Relaxed structures: Pm-3m LuMg(100) on P21/c La2Si2O7(011)

6 cells of LuMg(100) on 1 of La2Si2O7(011), with [011] along [100]; the film is strained by +3.4% and +0.2% in the plane and −1.6% along its normal. The learned potential PET-MAD placed the film on the substrate, for up to three pairs of terminations. DFT then relaxed up to 6 Å on each side of the interface, with the rest of the substrate held and the rest of the film rigid, and the same atoms of each slab alone.

The interface (24 La, 24 Lu, 24 Mg, 84 O and 24 Si atoms), relaxed in r2SCAN+rVV10:
180
Lattice="5.4243 0 0 -0.0936 15.7818 0 0 0 50.4" pbc="T T F"
La 4.159 8.813 7.375
La 4.361 2.788 7.581
O 2.598 10.458 7.592
O 1.254 2.454 7.808
O 0.51 7.665 8.034
O -0.059 10.707 7.951
O 4.003 0.796 8.193
La 3.93 12.674 8.584
Si 1.398 10.665 8.685
O 2.923 4.249 8.779
O 0.158 4.462 8.851
O 3.037 7.548 8.899
Si 1.486 3.535 8.983
Si 1.482 7.847 9.325
O 5.3 14.545 9.259
O 1.75 12.05 9.417
Si 4.056 15.571 9.441
O 2.789 14.564 9.574
O 1.398 9.43 9.755
La 4.201 5.778 10.226
O 1.453 2.929 10.526
O 0.997 6.945 10.558
O 4.534 12.316 10.671
O 4.272 0.711 10.789
La 1.281 13.653 11.165
O 3.96 10.018 11.745
Si 1.524 3.777 11.913
O 2.748 4.847 11.911
O 3.736 7.356 11.998
Si 4.138 11.605 12.058
O 0.158 4.639 12.192
Si 4.211 0.273 12.34
Si 3.972 8.756 12.735
O 2.79 12.223 12.724
O -0.082 15.005 12.69
O 2.753 15.262 12.766
La 1.401 6.818 12.89
O -0.044 11.924 13.054
O 1.871 2.879 13.204
O 4.497 1.539 13.295
O 5.337 8.669 13.63
O 2.748 8.839 13.838
La 4.075 3.812 14.029
La 1.358 0.878 14.188
La 4.066 13.662 14.462
La 1.349 10.728 14.621
O 2.677 5.701 14.813
O 0.087 5.87 15.02
O 3.553 11.661 15.447
O 0.927 13.001 15.356
O 0.044 2.616 15.596
La 4.023 7.722 15.761
O 2.634 2.317 15.927
Si 1.452 5.784 15.916
O 2.578 15.059 15.885
O -0.011 15.317 15.961
Si 1.214 14.267 16.31
O 5.299 9.881 16.418
Si 1.278 2.92 16.609
O 1.738 7.153 16.716
Si 3.943 10.743 16.712
O 2.71 9.691 16.821
O 1.448 4.509 16.917
La 4.108 0.986 17.401
O 0.888 2.108 17.944
O 1.217 13.835 17.873
O 4.537 7.585 17.987
O 4.113 11.64 18.058
La 1.317 8.707 18.529
O 3.976 5.184 19.013
O 2.715 0.002 19.109
O 3.686 2.54 19.215
Si 1.388 14.732 19.219
Si 4.147 6.773 19.322
O 0.031 15.594 19.513
Si 4.117 11.208 19.621
Si 3.973 3.909 20.015
O 2.79 7.377 20.004
O 5.342 10.158 19.97
O 2.753 10.415 20.046
La 1.401 1.971 20.17
O 5.38 7.077 20.334
O 1.778 13.814 20.484
O 4.404 12.474 20.575
O 5.337 3.823 20.91
O 2.748 3.993 21.118
La 3.982 14.747 21.309
La 1.264 11.813 21.468
La 4.066 8.816 21.742
La 1.349 5.881 21.901
O 2.677 0.854 22.093
O 0.087 1.024 22.3
O 0.927 8.154 22.636
O 3.553 6.814 22.727
O -0.049 13.551 22.876
La 4.023 2.875 23.041
Si 1.447 0.95 23.158
O 2.578 10.213 23.165
O 0.005 10.447 23.279
O 2.482 13.257 23.284
Si 1.228 9.401 23.62
O 1.667 2.388 23.832
O 5.26 5.034 23.753
Si 1.14 13.917 23.921
O 2.689 4.833 24.003
Si 3.9 5.913 24.007
O 1.371 15.512 24.204
La 4.026 11.909 24.689
O 1.216 8.912 25.207
O 0.604 13.312 25.307
O 3.968 6.758 25.407
O 4.355 2.632 25.48
La 1.227 3.852 25.611
O 2.488 10.993 26.236
Si 1.243 9.996 26.448
O 3.337 13.617 26.416
O -0.062 10.928 26.5
O 4.313 0.346 26.838
Si 3.755 1.932 26.796
O 2.145 1.948 26.881
Si 4.002 6.016 26.886
O 2.651 5.169 27.023
O -0.026 5.258 26.991
La 1.323 12.768 27.365
Si 3.745 14.699 27.499
La 1.328 6.955 27.931
O 1.411 9.303 27.942
O 4.002 7.14 28.091
O 4.418 2.48 28.191
O 4.984 14.2 28.448
La 0.81 0.887 28.458
O 2.45 14.941 28.484
Lu 1.509 9.999 29.989
Lu 4.104 7.19 30.249
Lu 3.999 2.704 30.264
Lu 4.672 12.991 30.324
Lu 1.38 4.816 30.746
Lu 2.23 15.083 30.689
Mg 4.278 10.084 31.982
Mg 1.472 2.082 32.139
Mg 1.456 7.556 32.076
Mg 1.797 12.451 32.09
Mg 4.753 15.562 32.143
Mg 4.171 4.9 32.402
Lu 4.411 12.735 33.92
Lu 4.253 2.236 34.015
Lu 1.526 4.856 34.034
Lu 4.255 7.512 34.005
Lu 1.578 10.058 34.018
Lu 1.766 15.239 34.036
Mg 1.644 2.196 35.847
Mg 4.341 4.827 35.847
Mg 1.613 7.457 35.847
Mg 4.309 10.087 35.847
Mg 1.582 12.717 35.847
Mg 4.278 15.348 35.847
Lu 4.356 2.196 37.673
Lu 1.628 4.827 37.673
Lu 4.325 7.457 37.673
Lu 1.597 10.087 37.673
Lu 4.294 12.717 37.673
Lu 1.566 15.348 37.673
Mg 1.646 2.196 39.457
Mg 4.342 4.826 39.457
Mg 1.614 7.457 39.457
Mg 4.311 10.087 39.457
Mg 1.583 12.717 39.457
Mg 4.28 15.348 39.457
Lu 4.357 2.196 41.276
Lu 1.63 4.827 41.276
Lu 4.326 7.457 41.276
Lu 1.598 10.087 41.276
Lu 4.295 12.718 41.276
Lu 1.567 15.348 41.276
Mg 1.644 2.195 43.129
Mg 4.341 4.825 43.129
Mg 1.613 7.455 43.129
Mg 4.31 10.086 43.129
Mg 1.582 12.716 43.129
Mg 4.278 15.346 43.129

The strained slab of Pm-3m LuMg(100) alone (24 Lu and 24 Mg atoms), relaxed in r2SCAN+rVV10:
48
Lattice="5.4243 0 0 -0.0936 15.7818 0 0 0 25.92" pbc="T T F"
Lu 4.082 2.004 6.642
Lu 1.355 4.634 6.642
Lu 4.051 7.265 6.643
Lu 1.324 9.895 6.642
Lu 4.02 12.525 6.643
Lu 1.292 15.155 6.643
Mg 1.37 2.004 8.385
Mg 4.067 4.634 8.385
Mg 1.339 7.264 8.385
Mg 4.036 9.895 8.385
Mg 1.308 12.525 8.385
Mg 4.004 15.155 8.385
Lu 4.082 2.004 10.179
Lu 1.355 4.634 10.179
Lu 4.051 7.264 10.179
Lu 1.323 9.894 10.179
Lu 4.02 12.525 10.179
Lu 1.292 15.155 10.179
Mg 1.37 2.003 12.006
Mg 4.066 4.634 12.006
Mg 1.339 7.264 12.006
Mg 4.035 9.894 12.006
Mg 1.307 12.525 12.006
Mg 4.004 15.155 12.006
Lu 4.082 2.003 13.832
Lu 1.354 4.634 13.832
Lu 4.051 7.264 13.832
Lu 1.323 9.894 13.832
Lu 4.019 12.525 13.832
Lu 1.292 15.155 13.832
Mg 1.371 2.003 15.616
Mg 4.068 4.634 15.616
Mg 1.34 7.264 15.616
Mg 4.037 9.894 15.616
Mg 1.309 12.525 15.616
Mg 4.005 15.155 15.616
Lu 4.083 2.004 17.435
Lu 1.355 4.634 17.435
Lu 4.052 7.264 17.435
Lu 1.324 9.895 17.435
Lu 4.021 12.525 17.435
Lu 1.293 15.155 17.435
Mg 1.37 2.002 19.288
Mg 4.066 4.632 19.288
Mg 1.339 7.263 19.288
Mg 4.035 9.893 19.288
Mg 1.307 12.523 19.288
Mg 4.004 15.154 19.288

The interface (24 La, 24 Lu, 24 Mg, 84 O and 24 Si atoms), relaxed in r2SCAN+rVV10:
180
Lattice="5.4243 0 0 -0.0936 15.7818 0 0 0 50.4" pbc="T T F"
La 4.159 8.813 7.417
La 4.361 2.788 7.622
O 2.598 10.458 7.634
O 1.254 2.454 7.85
O -0.059 10.707 7.993
O 0.51 7.665 8.076
O 4.003 0.796 8.235
La 3.93 12.674 8.626
Si 1.398 10.665 8.727
O 2.923 4.249 8.821
O 0.158 4.462 8.892
O 3.037 7.548 8.941
Si 1.486 3.535 9.025
O 5.3 14.545 9.301
Si 1.482 7.847 9.367
O 1.75 12.05 9.459
Si 4.056 15.571 9.483
O 2.789 14.564 9.616
O 1.398 9.43 9.796
La 4.201 5.778 10.268
O 1.453 2.929 10.568
O 0.997 6.945 10.6
O 4.534 12.316 10.713
O 4.272 0.711 10.831
La 1.281 13.653 11.207
O 3.96 10.018 11.787
Si 1.524 3.777 11.955
O 2.748 4.847 11.953
O 3.736 7.356 12.04
Si 4.138 11.605 12.1
O 0.158 4.639 12.234
Si 4.211 0.273 12.381
O -0.082 15.005 12.731
Si 3.972 8.756 12.777
O 2.79 12.223 12.766
O 2.753 15.262 12.808
La 1.401 6.818 12.932
O -0.044 11.924 13.096
O 1.871 2.879 13.246
O 4.497 1.539 13.337
O 5.337 8.669 13.672
O 2.748 8.839 13.88
La 4.075 3.812 14.071
La 1.358 0.878 14.23
La 4.066 13.662 14.504
La 1.349 10.728 14.663
O 2.677 5.701 14.855
O 0.087 5.87 15.062
O 0.927 13.001 15.398
O 3.553 11.661 15.489
O 0.044 2.616 15.638
La 4.023 7.722 15.803
O 2.578 15.059 15.927
O 2.634 2.317 15.969
Si 1.452 5.784 15.958
O -0.011 15.317 16.003
Si 1.214 14.267 16.352
O 5.299 9.881 16.46
Si 1.278 2.92 16.651
O 1.738 7.153 16.758
Si 3.943 10.743 16.753
O 2.71 9.691 16.863
O 1.448 4.509 16.959
La 4.108 0.986 17.443
O 1.217 13.835 17.915
O 0.888 2.108 17.986
O 4.537 7.585 18.029
O 4.113 11.64 18.1
La 1.317 8.707 18.571
O 3.976 5.184 19.055
O 2.715 0.002 19.151
O 3.686 2.54 19.257
Si 1.388 14.732 19.261
Si 4.147 6.773 19.364
O 0.031 15.594 19.555
Si 4.117 11.208 19.663
O 2.79 7.377 20.046
O 5.342 10.158 20.011
Si 3.973 3.909 20.057
O 2.753 10.415 20.088
La 1.401 1.971 20.212
O 5.38 7.077 20.376
O 1.778 13.814 20.526
O 4.404 12.474 20.617
O 5.337 3.823 20.952
O 2.748 3.993 21.16
La 3.982 14.747 21.351
La 1.264 11.813 21.51
La 4.066 8.816 21.784
La 1.349 5.881 21.943
O 2.677 0.854 22.135
O 0.087 1.024 22.342
O 0.927 8.154 22.677
O 3.553 6.814 22.769
O -0.049 13.551 22.918
La 4.023 2.875 23.083
Si 1.45 0.944 23.217
O 2.578 10.213 23.207
O 0.001 10.444 23.306
O 2.518 13.263 23.277
Si 1.225 9.404 23.663
O 5.288 5.06 23.758
O 1.716 2.354 23.943
Si 1.168 13.885 23.936
Si 3.936 5.939 24.049
O 2.741 4.842 24.071
O 1.345 15.484 24.243
La 4.023 11.861 24.768
O 1.213 8.93 25.24
O 0.71 13.173 25.296
O 4.068 6.809 25.425
O 4.529 2.583 25.456
La 1.192 3.986 25.638
O 2.512 10.954 26.364
Si 1.269 9.943 26.54
O 3.445 13.488 26.489
O 3.477 0.368 26.584
O -0.027 10.899 26.649
Si 3.84 1.972 26.762
Si 3.968 6.144 26.934
O 2.523 5.453 27.02
O 2.371 2.566 27.11
O 5.266 5.219 27.119
La 1.308 12.783 27.414
Si 3.801 14.767 27.369
O -0.085 14.829 27.836
O 1.447 9.135 27.962
O 4.754 2.05 28.115
La 1.208 6.89 28.238
O 4.068 7.198 28.18
La 1.365 0.894 28.341
O 2.694 14.718 28.602
Mg 1.739 9.801 29.878
Mg 4.345 2.38 30.06
Mg 4.029 6.884 30.185
Mg 1.78 4.28 30.519
Mg 4.442 12.108 30.512
Mg 2.18 14.407 30.495
Lu 1.841 1.683 32.208
Lu 1.588 6.995 32.202
Lu 4.408 9.473 32.233
Lu 4.738 14.915 32.225
Lu 4.468 4.454 32.326
Lu 1.715 11.968 32.271
Mg 1.778 4.317 34.036
Mg 4.443 12.199 34.008
Mg 1.893 14.78 34.029
Mg 4.529 1.714 34.075
Mg 4.406 6.963 34.133
Mg 1.74 9.517 34.155
Lu 1.812 1.672 35.864
Lu 4.509 4.303 35.864
Lu 1.781 6.933 35.864
Lu 4.478 9.563 35.864
Lu 1.75 12.193 35.864
Lu 4.446 14.824 35.864
Mg 4.524 1.672 37.69
Mg 1.797 4.303 37.69
Mg 4.493 6.933 37.69
Mg 1.765 9.563 37.69
Mg 4.462 12.193 37.69
Mg 1.734 14.824 37.69
Lu 1.811 1.672 39.488
Lu 4.508 4.303 39.488
Lu 1.78 6.933 39.488
Lu 4.477 9.563 39.488
Lu 1.749 12.193 39.488
Lu 4.445 14.824 39.488
Mg 4.526 1.675 41.28
Mg 1.799 4.305 41.28
Mg 4.495 6.936 41.28
Mg 1.767 9.566 41.28
Mg 4.464 12.196 41.28
Mg 1.736 14.826 41.28
Lu 1.815 1.673 43.065
Lu 4.511 4.303 43.065
Lu 1.784 6.933 43.065
Lu 4.48 9.564 43.065
Lu 1.753 12.194 43.065
Lu 4.449 14.824 43.065

The strained slab of Pm-3m LuMg(100) alone (24 Lu and 24 Mg atoms), relaxed in r2SCAN+rVV10:
48
Lattice="5.4243 0 0 -0.0936 15.7818 0 0 0 25.92" pbc="T T F"
Mg 4.51 1.688 6.567
Mg 1.782 4.318 6.567
Mg 4.479 6.948 6.567
Mg 1.751 9.579 6.567
Mg 4.448 12.209 6.567
Mg 1.72 14.839 6.567
Lu 1.798 1.688 8.478
Lu 4.495 4.318 8.478
Lu 1.767 6.949 8.478
Lu 4.464 9.579 8.478
Lu 1.736 12.209 8.478
Lu 4.432 14.839 8.478
Mg 4.51 1.688 10.297
Mg 1.782 4.318 10.297
Mg 4.479 6.949 10.297
Mg 1.751 9.579 10.297
Mg 4.448 12.209 10.297
Mg 1.72 14.84 10.297
Lu 1.798 1.688 12.088
Lu 4.494 4.318 12.088
Lu 1.766 6.949 12.088
Lu 4.463 9.579 12.088
Lu 1.735 12.209 12.088
Lu 4.432 14.839 12.088
Mg 4.51 1.688 13.914
Mg 1.782 4.318 13.914
Mg 4.479 6.949 13.914
Mg 1.751 9.579 13.914
Mg 4.447 12.209 13.914
Mg 1.72 14.839 13.914
Lu 1.797 1.688 15.712
Lu 4.493 4.318 15.712
Lu 1.766 6.949 15.712
Lu 4.462 9.579 15.712
Lu 1.734 12.209 15.712
Lu 4.431 14.839 15.712
Mg 4.512 1.691 17.504
Mg 1.784 4.321 17.504
Mg 4.481 6.951 17.504
Mg 1.753 9.582 17.504
Mg 4.449 12.212 17.504
Mg 1.722 14.842 17.504
Lu 1.8 1.688 19.289
Lu 4.497 4.319 19.289
Lu 1.769 6.949 19.289
Lu 4.466 9.579 19.289
Lu 1.738 12.21 19.289
Lu 4.435 14.84 19.289
